Relaxed structures: Fm-3m ZrN(100) on Im-3m Ta(100)

1 cell of ZrN(100) on 1 of Ta(100), with [01-1] along [001]; the film is strained by +1.7% and +1.7% in the plane and −0.3% along its normal. The learned potential PET-MAD placed the film on the substrate, for up to three pairs of terminations. DFT then relaxed up to 6 Å on each side of the interface, with the rest of the substrate held and the rest of the film rigid, and the same atoms of each slab alone.

The strained slab of Fm-3m ZrN(100) alone (6 N and 6 Zr atoms), relaxed in r2SCAN+rVV10:
12
Lattice="3.294 0 0 0 3.294 0 0 0 25.6" pbc="T T F"
N 0 0.006 7.095
Zr 1.647 1.653 7.243
Zr 0 0.006 9.435
N 1.647 1.653 9.358
N 0 0.006 11.659
Zr 1.647 1.653 11.659
Zr 0 0.006 13.941
N 1.647 1.653 13.941
N 0.002 0.006 16.24
Zr 1.647 1.653 16.206
Zr 0.002 0.007 18.378
N 1.652 1.654 18.564
